Relaxed point defects in Cu2HgSiSSe3 (Pmn21)

Each is one defect in a periodic cell, named by the atoms that it adds and removes. Nearby atoms may have rearranged, and its site needn't be the most stable one. Unless it was free, the lattice is the bulk crystal's, which may come from another functional.

One S vacancy (Cu16Hg8S7Se24Si8, charge -2), relaxed in r2SCAN:
63
Lattice="7.9316 6.7568 -6.4703 7.9316 -6.7568 -6.4703 -7.9316 6.7568 -6.4703" pbc="T T T"
Cu 5.875 5.647 -16.123
Hg 4.004 9.167 -16.149
Se 7.934 4.401 -15.651
Se 6.15 7.9 -15.274
S 3.979 4.872 -15.126
Cu 2.22 1.168 -13.159
Cu 13.647 1.166 -13.162
Hg 7.935 4.409 -12.977
Si 3.906 4.69 -12.97
Cu 6.034 1.225 -12.898
Cu 9.833 1.225 -12.895
Cu 1.866 7.854 -12.87
Cu 6.005 8.076 -12.892
Hg -0.002 2.455 -12.632
Se 4.018 2.457 -12.351
Se 11.85 2.455 -12.353
Se 3.903 9.202 -12.423
Se 2.019 5.567 -12.144
Se 5.762 5.737 -12.113
S 7.932 1.986 -11.917
S 0.002 8.732 -11.896
Si 0.008 2.305 -9.869
Si 7.934 2.141 -9.758
Hg 3.916 9.285 -9.767
Cu 2.061 -1.109 -9.653
Hg 3.936 2.409 -9.675
Cu 5.863 5.498 -9.721
Cu -2.056 5.557 -9.735
Cu 2.061 5.564 -9.736
Si 0.001 8.928 -9.747
Cu 5.928 -1.268 -9.603
Cu 9.936 -1.266 -9.606
Se 7.933 4.366 -9.156
Se 7.933 -2.406 -8.966
Se 0.005 4.481 -9.019
Se 6.082 7.824 -9.02
Se 1.792 1.141 -8.798
Se 6.137 1.072 -8.844
Se 9.732 1.073 -8.845
Se -1.811 7.856 -8.847
Se 1.813 7.858 -8.844
S 3.954 -1.887 -8.655
S -3.954 4.859 -8.667
S 3.956 4.859 -8.667
Si 4.029 -2.068 -6.499
Hg 7.932 4.348 -6.489
Si -3.99 4.682 -6.522
Si 3.993 4.681 -6.522
Cu 6.073 1.092 -6.399
Cu 1.931 1.321 -6.418
Hg 0 4.38 -6.426
Se 4.036 2.444 -5.95
Se 5.916 -1.193 -5.672
Se 2.174 -1.019 -5.641
Se -5.81 5.784 -5.62
Se 5.813 5.786 -5.62
Se -2.215 5.733 -5.547
Se 2.217 5.73 -5.55
S 0.001 1.983 -5.424
Si 0.001 2.25 -3.288
Hg 4.016 2.529 -3.293
Cu 2.071 -1.257 -3.249
Se 1.852 1.067 -2.546

One S vacancy (Cu16Hg8S7Se24Si8, charge -1, atomic moments summing to 0.6 μB), relaxed in r2SCAN:
63
Lattice="7.9316 6.7568 -6.4703 7.9316 -6.7568 -6.4703 -7.9316 6.7568 -6.4703" pbc="T T T"
Hg 3.954 9.192 -16.163
Cu 5.872 5.629 -16.128
Se 7.933 4.401 -15.655
Se 6.134 7.9 -15.304
S 3.976 4.865 -15.135
Cu 13.646 1.165 -13.151
Cu 2.22 1.168 -13.15
Hg 7.935 4.397 -12.987
Si 3.911 4.694 -12.977
Cu 6.031 1.222 -12.898
Cu 9.834 1.222 -12.895
Cu 1.862 7.855 -12.875
Cu 6.005 8.072 -12.89
Hg -0.001 2.534 -12.47
Se 4.016 2.461 -12.353
Se 11.851 2.46 -12.356
Se 3.899 9.194 -12.417
Se 2.024 5.569 -12.152
Se 5.767 5.747 -12.119
S 7.931 1.988 -11.92
S 0.002 8.74 -11.901
Si 7.934 2.145 -9.762
Si 0.004 2.278 -9.769
Si 0.002 8.929 -9.751
Hg 3.922 9.275 -9.764
Cu 2.063 -1.126 -9.658
Hg 3.982 2.435 -9.69
Cu 5.862 5.501 -9.723
Cu -2.079 5.576 -9.747
Cu 2.082 5.58 -9.748
Cu 5.942 -1.276 -9.607
Cu 9.921 -1.275 -9.606
Se 7.933 4.37 -9.16
Se 0.002 4.485 -9.09
Se 6.098 7.824 -9
Se 7.932 -2.422 -8.891
Se 1.803 1.141 -8.828
Se 6.138 1.066 -8.848
Se 9.731 1.066 -8.848
Se -1.811 7.855 -8.848
Se 1.814 7.855 -8.846
S 3.957 -1.894 -8.665
S -3.954 4.855 -8.669
S 3.956 4.855 -8.669
Si 4.025 -2.064 -6.508
Hg 7.934 4.335 -6.504
Hg 0.002 4.39 -6.471
Si -3.978 4.67 -6.524
Si 3.982 4.67 -6.523
Cu 6.076 1.095 -6.405
Cu 1.938 1.312 -6.413
Se 4.04 2.437 -5.944
Se 5.913 -1.19 -5.68
Se 2.17 -1.013 -5.648
Se -2.182 5.715 -5.557
Se 2.186 5.714 -5.557
Se -5.8 5.774 -5.621
Se 5.805 5.774 -5.62
S 0.003 2.017 -5.431
Cu 2.072 -1.255 -3.251
Si 0.002 2.261 -3.288
Hg 4.013 2.52 -3.291
Se 1.837 1.067 -2.527

One Se vacancy (Cu16Hg8S8Se23Si8, charge +2), relaxed in r2SCAN:
63
Lattice="7.9316 6.7568 -6.4703 7.9316 -6.7568 -6.4703 -7.9316 6.7568 -6.4703" pbc="T T T"
Cu 10.07 4.908 -16.261
Cu 5.816 5.545 -16.199
Se 7.871 4.362 -15.619
Se 6.156 7.795 -15.304
S 3.977 4.74 -15.177
Cu 13.953 1.212 -12.985
Hg 7.872 4.253 -12.985
Si 3.95 4.622 -13.032
Cu 9.846 1.222 -12.899
Cu 6.022 1.257 -12.925
Cu 1.948 8.013 -12.884
Cu 6.04 7.98 -12.896
Cu 1.903 1.191 -12.811
Se 3.946 2.408 -12.368
Se 11.909 2.387 -12.406
Se 3.998 9.168 -12.394
Se 2.15 5.712 -12.132
Se 5.765 5.694 -12.121
S -0.062 2.023 -11.963
S 7.942 1.909 -11.891
S 0.034 8.708 -11.896
Si -0.524 2.459 -9.981
Hg 4.595 2.774 -9.87
Hg 11.768 2.461 -9.771
Cu 2.066 5.655 -9.751
Si -0.025 8.893 -9.755
Cu 5.894 -1.236 -9.704
Cu 10.036 -1.242 -9.69
Si 7.999 2.118 -9.749
Cu 5.818 5.475 -9.706
Hg 3.933 9.271 -9.749
Cu -2.004 5.493 -9.626
Se 7.943 -2.397 -9.196
Se 7.929 4.35 -9.17
Se 0.095 4.383 -9.075
Se -1.824 7.806 -8.857
Se 6.064 7.802 -8.898
Se 6.205 1.022 -8.82
Se 9.778 1.022 -8.817
Se 1.8 7.857 -8.836
S -3.959 4.803 -8.671
S 3.875 4.87 -8.66
S 4 -1.841 -8.637
Hg 7.91 -2.295 -6.583
Si 3.969 -2.137 -6.5
Hg 7.868 4.285 -6.538
Si -3.984 4.628 -6.523
Si 3.943 4.633 -6.514
Cu 6.099 1.198 -6.429
Hg -0.068 4.333 -6.357
Se 4.031 2.389 -6
Cu 2.059 1.179 -5.813
Se 2.114 -1.147 -5.602
Se 5.765 -1.055 -5.567
Se -5.821 5.646 -5.58
Se -2.196 5.737 -5.619
Se 2.132 5.687 -5.621
Se 5.767 5.71 -5.647
S 0.012 1.935 -5.407
Si -0.034 2.125 -3.254
Hg 3.915 2.346 -3.319
Cu 2.069 -1.211 -3.185
Se 1.767 1.055 -2.299

One Se vacancy (Cu16Hg8S8Se23Si8, charge -2), relaxed in r2SCAN:
63
Lattice="7.9316 6.7568 -6.4703 7.9316 -6.7568 -6.4703 -7.9316 6.7568 -6.4703" pbc="T T T"
Cu 5.829 5.482 -16.093
Hg 4.089 9.045 -16.133
Se 7.933 4.368 -15.594
Se 6.194 7.745 -15.282
S 3.901 4.865 -15.052
Cu 1.926 1.212 -12.901
Cu 13.94 1.21 -12.901
Hg 7.934 4.328 -12.921
Si 3.941 4.614 -12.921
Cu 1.892 7.948 -12.88
Cu 6.089 7.986 -12.883
Hg 0.001 11.159 -12.903
Cu 6.024 1.103 -12.793
Cu 9.841 1.106 -12.792
Se 3.969 9.123 -12.401
Se 3.982 2.385 -12.344
Se 11.885 2.385 -12.344
Se 2.09 5.646 -12.022
Se 5.77 5.7 -12.049
S 0.001 1.763 -11.877
S 7.932 1.95 -11.865
S 0.002 8.708 -11.866
Hg 3.984 9.275 -9.759
Cu 5.902 -1.247 -9.73
Cu 9.964 -1.246 -9.733
Si 7.934 2.141 -9.717
Hg 3.842 2.291 -9.662
Si -0.003 2.365 -9.699
Cu -2.306 5.761 -9.664
Cu 2.31 5.762 -9.664
Si 0.002 8.906 -9.724
Cu 2.105 -1.272 -9.621
Cu 5.86 5.539 -9.64
Se 7.934 -2.426 -9.106
Se 7.936 4.365 -9.114
Se 1.736 0.992 -8.81
Se 6.133 1.05 -8.835
Se 9.733 1.048 -8.832
Se 6.111 7.826 -8.843
Se -1.849 7.929 -8.776
Se 1.855 7.931 -8.776
S 4.031 -1.892 -8.58
S -3.988 4.723 -8.644
S 3.991 4.726 -8.646
Hg 0.003 5.041 -8.479
Hg 7.934 -2.724 -6.499
Si -3.892 4.613 -6.472
Si 3.894 4.61 -6.474
Si 3.993 -2.142 -6.45
Cu 1.846 1.233 -6.411
Cu 6.044 1.189 -6.411
Se 3.968 2.365 -5.929
Se -2.02 5.548 -5.671
Se 2.026 5.55 -5.675
Se 2.166 -1.055 -5.579
Se 5.845 -1.11 -5.551
Se -5.726 5.668 -5.571
Se 5.726 5.668 -5.572
S 0.001 2.085 -5.432
Si 0.002 2.115 -3.34
Hg 3.956 2.518 -3.286
Cu 2.08 -1.215 -3.17
Se 1.826 1.069 -2.373

One Se vacancy (Cu16Hg8S8Se23Si8, charge -1, atomic moments summing to 0.6 μB), relaxed in r2SCAN:
63
Lattice="7.9316 6.7568 -6.4703 7.9316 -6.7568 -6.4703 -7.9316 6.7568 -6.4703" pbc="T T T"
Hg 4.008 9.087 -16.156
Cu 5.832 5.499 -16.082
Se 7.933 4.387 -15.579
Se 6.143 7.769 -15.25
S 3.917 4.825 -15.076
Cu 1.916 1.211 -12.87
Cu 13.95 1.205 -12.87
Hg 7.934 4.328 -12.908
Si 3.96 4.611 -12.93
Cu 1.902 7.971 -12.878
Hg 0.002 11.13 -12.911
Cu 6.027 1.098 -12.777
Cu 9.84 1.101 -12.777
Cu 6.068 8.022 -12.841
Se 3.956 9.146 -12.365
Se 3.982 2.382 -12.345
Se 11.887 2.381 -12.345
Se 2.119 5.668 -12.04
Se 5.772 5.714 -12.047
S 7.932 1.951 -11.856
S 0 8.698 -11.864
S 0 1.863 -11.849
Cu 5.881 -1.245 -9.744
Cu 9.985 -1.242 -9.748
Si 7.934 2.136 -9.711
Si 0.001 2.17 -9.685
Hg 3.924 2.334 -9.684
Cu -2.35 5.819 -9.682
Cu 2.351 5.82 -9.683
Si 0.002 8.924 -9.727
Hg 4.038 9.222 -9.734
Cu 2.102 -1.256 -9.613
Cu 5.853 5.524 -9.635
Se 7.934 -2.42 -9.116
Se 7.936 4.358 -9.105
Hg 0.001 4.737 -8.949
Se 1.791 1.013 -8.779
Se 6.136 1.035 -8.823
Se 9.73 1.034 -8.82
Se 6.132 7.802 -8.811
Se -1.828 7.934 -8.757
Se 1.833 7.935 -8.757
S 4.014 -1.934 -8.606
S -3.979 4.731 -8.627
S 3.983 4.734 -8.628
Hg 7.934 -2.598 -6.519
Si 3.976 -2.147 -6.46
Cu 6.031 1.212 -6.411
Cu 1.865 1.266 -6.369
Si -3.891 4.638 -6.448
Si 3.894 4.637 -6.449
Se 3.978 2.387 -5.894
Se -1.995 5.543 -5.685
Se 1.999 5.545 -5.689
Se 5.815 -1.088 -5.568
Se 2.165 -1.044 -5.577
Se -5.745 5.682 -5.564
Se 5.747 5.679 -5.562
S 0 2.083 -5.409
Si 0.002 2.114 -3.321
Hg 3.902 2.467 -3.263
Cu 2.089 -1.23 -3.165
Se 1.806 1.046 -2.34

One Hg vacancy (Cu16Hg7S8Se24Si8, charge -2), relaxed in r2SCAN:
63
Lattice="7.9316 6.7568 -6.4703 7.9316 -6.7568 -6.4703 -7.9316 6.7568 -6.4703" pbc="T T T"
Cu 5.868 5.552 -16.138
Se 7.937 4.347 -15.642
Se 6.135 7.841 -15.319
S 3.969 4.822 -15.139
Hg 7.934 4.371 -12.972
Si 3.911 4.662 -12.974
Cu 6.036 1.203 -12.902
Cu 9.838 1.211 -12.896
Cu 1.874 1.296 -12.898
Cu 14.004 1.283 -12.905
Cu 1.908 7.87 -12.89
Cu 6.026 7.986 -12.898
Se 3.99 2.414 -12.409
Se 11.886 2.412 -12.412
Se 3.943 9.159 -12.396
Se 2.048 5.583 -12.169
Se 5.771 5.695 -12.079
S 7.934 1.962 -11.907
S 0.003 2.096 -11.931
S 0.002 8.703 -11.925
Si 0.004 2.142 -9.842
Si 7.936 2.129 -9.756
Hg 3.969 2.417 -9.768
Hg 11.901 2.417 -9.771
Cu -2.073 5.53 -9.772
Cu 2.078 5.535 -9.772
Si 0.003 8.881 -9.773
Cu 2.072 -1.199 -9.671
Cu 5.865 5.544 -9.661
Hg 3.998 9.202 -9.73
Cu 5.946 -1.294 -9.625
Cu 9.918 -1.29 -9.622
Se 0.003 4.364 -9.172
Se 7.937 4.354 -9.151
Se 7.932 -2.428 -8.9
Se 6.126 1.055 -8.861
Se 9.746 1.056 -8.859
Se -1.807 7.815 -8.859
Se 1.813 7.816 -8.855
Se 6.14 7.83 -8.857
Se 1.804 1.085 -8.845
S 3.966 -1.935 -8.666
S -3.945 4.809 -8.674
S 3.949 4.809 -8.673
Hg 0.006 4.286 -6.562
Si 4.03 -2.096 -6.502
Hg 7.938 4.337 -6.487
Si -3.959 4.63 -6.523
Si 3.967 4.631 -6.522
Cu 6.029 1.112 -6.422
Cu 1.908 1.23 -6.424
Se 3.993 2.402 -5.929
Se 5.893 -1.173 -5.698
Se 2.168 -1.064 -5.615
Se -5.767 5.735 -5.624
Se -2.145 5.672 -5.587
Se 2.153 5.674 -5.586
Se 5.777 5.733 -5.622
S 0 1.958 -5.412
Si 0.003 2.255 -3.256
Hg 3.938 2.445 -3.262
Cu 2.076 -1.206 -3.197
Se 1.798 1.073 -2.381

One Si vacancy (Cu16Hg8S8Se24Si7, charge -4), loosely relaxed in r2SCAN:
63
Lattice="7.9316 6.7568 -6.4703 7.9316 -6.7568 -6.4703 -7.9316 6.7568 -6.4703" pbc="T T T"
Hg 4.323 9.042 -16.175
Cu 5.817 5.67 -16.055
Se 7.932 4.382 -15.67
Se 6.306 7.828 -15.288
S 3.936 4.8 -15.108
Cu 14.07 1.24 -12.976
Cu 1.806 1.263 -12.964
Hg 7.933 4.381 -13.016
Si 3.943 4.62 -12.964
Cu 6.006 7.941 -12.972
Cu 6.021 1.223 -12.886
Cu 9.844 1.228 -12.878
Cu 1.907 7.974 -12.9
Hg 0.002 11.171 -12.902
Se 3.953 2.402 -12.394
Se 11.919 2.397 -12.399
Se 3.98 9.17 -12.391
Se 2.146 5.693 -12.079
Se 5.772 5.672 -12.05
S -0.002 1.906 -11.865
S 7.929 1.971 -11.888
S 0 8.723 -11.889
Hg 3.922 9.226 -9.751
Cu 5.868 -1.18 -9.656
Cu 9.997 -1.174 -9.659
Si 7.934 2.125 -9.73
Hg 3.612 2.287 -9.7
Si 0.003 8.907 -9.736
Cu 2.117 -1.086 -9.59
Cu -1.976 5.503 -9.622
Cu 1.979 5.513 -9.624
Cu 5.863 5.505 -9.644
Se 0.005 4.294 -9.297
Se 7.934 -2.384 -9.185
Se 7.933 4.351 -9.116
Se 6.099 1.112 -8.86
Se 9.768 1.113 -8.855
Se 6.111 7.831 -8.914
Se 1.627 1.067 -8.81
Se -1.809 7.832 -8.837
Se 1.814 7.836 -8.831
S -3.952 4.809 -8.661
S 3.951 4.81 -8.662
S 3.994 -1.957 -8.637
Hg -0.001 4.314 -6.804
Hg 7.938 -2.741 -6.521
Si 3.994 -2.141 -6.493
Cu 1.936 1.186 -6.495
Si -3.96 4.643 -6.527
Si 3.961 4.643 -6.528
Cu 6.031 1.209 -6.435
Se 3.961 2.414 -5.919
Se 2.165 -1.088 -5.582
Se 5.79 -1.067 -5.606
Se -5.748 5.727 -5.59
Se -2.15 5.682 -5.599
Se 2.152 5.683 -5.603
Se 5.75 5.722 -5.586
S 0.003 1.962 -5.464
Si 0.003 2.151 -3.346
Hg 4.014 2.468 -3.279
Cu 2.071 -1.247 -3.175
Se 1.825 1.075 -2.436

One Si vacancy (Cu16Hg8S8Se24Si7, charge -3, atomic moments summing to 0.8 μB), loosely relaxed in r2SCAN:
63
Lattice="7.9316 6.7568 -6.4703 7.9316 -6.7568 -6.4703 -7.9316 6.7568 -6.4703" pbc="T T T"
Hg 4.341 9.069 -16.18
Cu 5.826 5.629 -16.071
Se 7.935 4.356 -15.664
Se 6.313 7.77 -15.254
S 3.942 4.807 -15.112
Cu 1.802 1.267 -12.963
Cu 14.07 1.258 -12.965
Hg 7.934 4.36 -13.012
Si 3.941 4.628 -12.96
Cu 6.019 1.224 -12.887
Cu 9.844 1.227 -12.882
Cu 1.903 7.972 -12.911
Cu 6.033 7.96 -12.943
Hg 0.002 11.159 -12.915
Se 3.952 2.407 -12.387
Se 11.917 2.402 -12.389
Se 3.98 9.167 -12.403
Se 2.139 5.693 -12.084
Se 5.78 5.677 -12.061
S 7.93 1.969 -11.893
S 0 8.723 -11.901
S 0.002 1.896 -11.842
Hg 3.933 9.214 -9.754
Cu 5.871 -1.176 -9.65
Cu 9.995 -1.174 -9.652
Si 7.934 2.136 -9.737
Hg 3.589 2.312 -9.707
Si 0.002 8.889 -9.746
Cu 2.112 -1.125 -9.604
Cu -1.967 5.505 -9.629
Cu 1.97 5.509 -9.629
Cu 5.861 5.516 -9.65
Se 0.002 4.272 -9.29
Se 7.933 -2.37 -9.164
Se 7.934 4.361 -9.126
Se 6.084 1.124 -8.872
Se 9.783 1.123 -8.868
Se 6.111 7.834 -8.902
Se 1.619 1.011 -8.783
Se -1.815 7.83 -8.842
Se 1.819 7.831 -8.838
S -3.947 4.805 -8.672
S 3.949 4.805 -8.672
S 3.991 -1.953 -8.642
Hg 0.001 4.37 -6.799
Hg 7.936 -2.75 -6.509
Si 3.993 -2.132 -6.491
Cu 1.906 1.209 -6.473
Si -3.95 4.643 -6.532
Si 3.953 4.642 -6.531
Cu 6.034 1.208 -6.445
Se 3.96 2.41 -5.931
Se 2.157 -1.078 -5.594
Se 5.795 -1.066 -5.612
Se -5.748 5.722 -5.605
Se -2.151 5.687 -5.596
Se 2.153 5.687 -5.599
Se 5.751 5.721 -5.603
S 0.002 1.997 -5.435
Si 0.003 2.166 -3.317
Hg 4.006 2.461 -3.283
Cu 2.075 -1.238 -3.183
Se 1.827 1.078 -2.431

One interstitial S atom (Cu16Hg8S9Se24Si8, charge -2), loosely relaxed in r2SCAN:
65
Lattice="7.9316 6.7568 -6.4703 7.9316 -6.7568 -6.4703 -7.9316 6.7568 -6.4703" pbc="T T T"
Hg 4.179 9.195 -16.223
Cu 5.884 5.339 -16.015
Se 7.997 4.272 -15.567
Se 6.222 7.777 -15.314
S 3.926 5.242 -14.973
Se 4.081 2.261 -13.388
Cu 1.923 1.218 -12.991
Cu 6.141 1.157 -12.959
Cu 1.847 8.336 -13.047
Cu 9.83 1.188 -12.933
Hg 7.715 4.435 -12.931
Cu 6.002 7.874 -12.911
Cu 13.995 1.262 -12.842
Si 3.72 4.547 -12.841
Se 11.885 2.407 -12.412
Se 1.875 6.032 -12.377
Se 3.986 9.199 -12.41
Se 5.605 5.676 -11.958
Se 13.77 -0.998 -11.911
S 0.06 1.948 -11.887
S 7.95 1.998 -11.919
S -0.038 8.834 -11.912
S 2.923 3.701 -10.975
Hg 4.477 2.177 -10.038
Cu 2.035 5.514 -9.931
Si 8.003 2.178 -9.772
Si 0.12 8.811 -9.76
Cu 5.874 -1.315 -9.665
Si 0.115 2.119 -9.71
Cu -2.108 5.385 -9.711
Hg 4.018 9.207 -9.748
Cu 2.033 -1.158 -9.627
Cu 9.943 -1.246 -9.6
Cu 5.755 5.531 -9.553
Hg -3.826 9.412 -9.547
Se 7.862 4.379 -9.153
Se 7.915 -2.475 -9.149
Se -0.014 4.348 -9.14
Se 9.832 1.183 -8.939
Se -1.561 7.62 -8.924
Se 1.963 7.757 -8.897
Se 6.302 0.959 -8.77
Se 1.888 1.086 -8.772
Se 6.068 7.824 -8.797
S 3.943 -1.925 -8.67
S -4.022 4.826 -8.656
S 3.973 4.806 -8.38
Hg 7.858 -2.451 -6.483
Si 3.914 -2.131 -6.53
Hg 0.11 4.306 -6.509
Hg 7.95 4.466 -6.504
Si -3.945 4.658 -6.513
Cu 1.907 1.262 -6.372
Cu 5.962 1.272 -6.357
Si 4.027 4.684 -6.335
Se 3.961 2.449 -5.682
Se 2.095 -1.082 -5.64
Se 5.705 -1.047 -5.616
Se -5.737 5.746 -5.579
Se -2.109 5.677 -5.601
Se 2.149 5.731 -5.498
S -0.068 1.936 -5.449
Si -0.054 2.06 -3.297
Cu 2.009 -1.27 -3.243
Se 1.699 0.977 -2.469

One interstitial S atom (Cu16Hg8S9Se24Si8, charge -1, atomic moments summing to 0.8 μB), loosely relaxed in r2SCAN:
65
Lattice="7.9316 6.7568 -6.4703 7.9316 -6.7568 -6.4703 -7.9316 6.7568 -6.4703" pbc="T T T"
Hg 4.146 9.209 -16.226
Cu 5.864 5.365 -16.024
Se 7.978 4.288 -15.584
Se 6.187 7.779 -15.321
S 3.893 5.102 -15.008
Se 4.138 2.204 -13.255
Cu 6.222 1.107 -12.988
Cu 1.847 8.312 -13.039
Cu 1.932 1.233 -12.945
Cu 9.852 1.202 -12.944
Cu 13.982 1.236 -12.853
Hg 7.779 4.431 -12.943
Cu 5.99 7.884 -12.92
Si 3.771 4.505 -12.831
Se 11.893 2.412 -12.407
Se 3.98 9.198 -12.411
Se 1.971 6.042 -12.309
Se 5.632 5.657 -11.991
Se 13.729 -1.019 -11.937
S 0.028 1.957 -11.897
S 7.976 2.009 -11.925
S -0.047 8.824 -11.933
S 2.87 3.627 -10.999
Hg 4.421 2.232 -9.862
Cu 2.19 5.463 -9.859
Si 8.006 2.192 -9.784
Si 0.09 8.838 -9.786
Hg 4.029 9.196 -9.757
Cu 5.858 -1.308 -9.666
Si 0.084 2.112 -9.722
Cu -2.086 5.414 -9.702
Cu 2.041 -1.18 -9.642
Cu 9.933 -1.214 -9.622
Cu 5.809 5.52 -9.598
Hg -3.859 9.395 -9.548
Se 7.9 4.393 -9.156
Se 7.91 -2.438 -9.132
Se -0.007 4.344 -9.139
Se -1.628 7.677 -8.952
Se 9.815 1.168 -8.925
Se 1.921 7.762 -8.905
Se 6.286 0.977 -8.785
Se 1.849 1.058 -8.776
Se 6.088 7.812 -8.806
S 3.938 -1.947 -8.671
S -4 4.825 -8.657
S 3.992 4.879 -8.429
Hg 7.89 -2.409 -6.461
Si 3.917 -2.127 -6.527
Hg 0.05 4.278 -6.511
Hg 7.94 4.459 -6.507
Si -3.952 4.657 -6.513
Cu 1.883 1.264 -6.377
Cu 5.952 1.275 -6.372
Si 3.973 4.684 -6.359
Se 3.937 2.447 -5.739
Se 2.108 -1.066 -5.62
Se 5.713 -1.041 -5.619
Se -5.752 5.737 -5.587
Se -2.116 5.669 -5.597
Se 2.108 5.73 -5.533
S -0.079 1.928 -5.436
Si -0.05 2.098 -3.288
Cu 2.041 -1.211 -3.214
Se 1.738 1.046 -2.449

One interstitial Se atom (Cu16Hg8S8Se25Si8, charge -2), loosely relaxed in r2SCAN:
65
Lattice="7.9316 6.7568 -6.4703 7.9316 -6.7568 -6.4703 -7.9316 6.7568 -6.4703" pbc="T T T"
Cu 5.727 5.169 -16.168
Hg 4.026 9.185 -16.164
Se 7.834 4.287 -15.587
Se 6.11 7.853 -15.293
S 3.931 5.69 -14.99
Se 4.201 2.659 -13.178
Si 4.031 4.92 -13.07
Cu 6.183 1.163 -13.03
Cu 1.376 0.846 -12.871
Cu 9.773 1.186 -12.865
Cu 13.793 1.169 -12.927
Hg 0.127 4.316 -12.938
Hg 7.896 4.399 -12.937
Cu 1.943 8.013 -12.936
Cu 6.137 8.079 -12.893
Se 11.806 2.404 -12.376
Se 4.02 9.155 -12.398
Se 2.161 5.753 -12.015
Se 5.827 5.824 -11.985
S -0.262 1.991 -11.889
S 7.922 2.011 -11.893
S 0.041 8.665 -11.871
Se 3.018 2.065 -11.194
Cu 10.116 -1.769 -9.718
Cu 5.847 -1.298 -9.69
Si -0.047 2.109 -9.731
Si 7.997 2.123 -9.739
Cu -2.088 5.416 -9.688
Cu 1.937 5.562 -9.653
Si -0.05 8.817 -9.719
Hg 3.945 9.142 -9.732
Cu 1.98 -1.328 -9.621
Cu 5.833 5.389 -9.621
Hg 4.47 2.702 -9.214
Se 7.93 -2.458 -9.111
Se -0.012 4.335 -9.126
Se 7.899 4.345 -9.145
Se 1.654 0.938 -8.856
Se 9.8 1.138 -8.881
Se -1.797 7.684 -8.941
Se 6.084 7.809 -8.853
Se 6.393 0.872 -8.776
Se 1.789 7.859 -8.807
S 3.935 -1.951 -8.664
S -4.015 4.837 -8.647
S 3.879 5.309 -8.575
Si 3.911 4.701 -6.554
Si 3.95 -2.152 -6.522
Hg 7.782 4.218 -6.521
Hg -0.087 4.351 -6.487
Si -4.015 4.61 -6.52
Cu 6.097 1.146 -6.36
Cu 1.908 1.218 -6.432
Se 4.006 2.418 -6.449
Se 5.769 -1.124 -5.611
Se 2.166 -1.043 -5.601
Se -5.896 5.477 -5.56
Se -2.235 5.748 -5.597
Se 5.734 5.673 -5.561
Se 2.098 5.666 -5.544
S 0.077 1.999 -5.365
Hg 3.904 2.843 -3.468
Cu 2.021 -1.215 -3.201
Si 0.014 2.067 -3.2
Se 1.726 0.965 -2.27

One interstitial Cu atom (Cu17Hg8S8Se24Si8, charge +1), loosely relaxed in r2SCAN:
65
Lattice="7.9316 6.7568 -6.4703 7.9316 -6.7568 -6.4703 -7.9316 6.7568 -6.4703" pbc="T T T"
Cu 5.909 5.522 -16.178
Se 7.961 4.341 -15.637
Se 6.105 7.791 -15.294
S 4.028 4.798 -15.145
Hg 7.938 4.299 -13.002
Si 4.056 4.663 -13.001
Cu 1.859 8.151 -12.954
Cu 1.964 1.15 -12.937
Cu 6.112 1.133 -12.926
Cu 9.839 1.228 -12.911
Cu 13.997 1.342 -12.938
Cu 6.029 7.972 -12.894
Se 4.019 2.424 -12.375
Se 11.897 2.411 -12.385
Se 3.967 9.132 -12.373
Se 2.213 5.729 -12.149
Se 5.85 5.701 -12.064
Cu 1.618 3.47 -12.002
S 7.94 1.95 -11.896
S -0.027 8.691 -11.893
S 0.048 1.868 -11.826
Si 7.939 2.143 -9.752
Cu 2.069 5.452 -9.759
Cu 2.096 -1.245 -9.673
Cu 5.88 -1.225 -9.661
Cu 10.085 -1.198 -9.672
Si 0.001 2.088 -9.674
Hg 3.971 2.422 -9.686
Hg 11.908 2.44 -9.741
Cu 5.878 5.541 -9.654
Si 0.01 8.877 -9.744
Hg 3.918 9.174 -9.723
Cu -2.029 5.509 -9.605
Se 7.998 -2.393 -9.277
Se 0.019 4.327 -9.135
Se 7.938 4.36 -9.146
Se 9.751 1.066 -8.852
Se 6.133 7.841 -8.858
Se 1.834 1.025 -8.814
Se 6.134 1.052 -8.843
Se -1.813 7.816 -8.845
Se 1.804 7.767 -8.849
S 3.986 -1.963 -8.653
S -3.958 4.794 -8.654
S 3.977 4.814 -8.672
Hg 7.426 -2.371 -6.776
Si 3.896 -2.129 -6.508
Hg 0.031 4.342 -6.481
Hg 7.916 4.313 -6.504
Si -3.957 4.594 -6.514
Si 3.99 4.646 -6.522
Cu 1.92 1.224 -6.419
Cu 6.01 1.237 -6.441
Se 3.973 2.423 -5.917
Se 2.111 -1.062 -5.597
Se -5.765 5.662 -5.609
Se -2.151 5.664 -5.603
Se 2.181 5.712 -5.61
Se 5.799 5.752 -5.637
Se 5.66 -1.007 -5.527
S 0.008 1.946 -5.455
Si 0.016 2.114 -3.316
Hg 3.974 2.434 -3.272
Cu 2.074 -1.245 -3.191
Se 1.826 1.053 -2.395
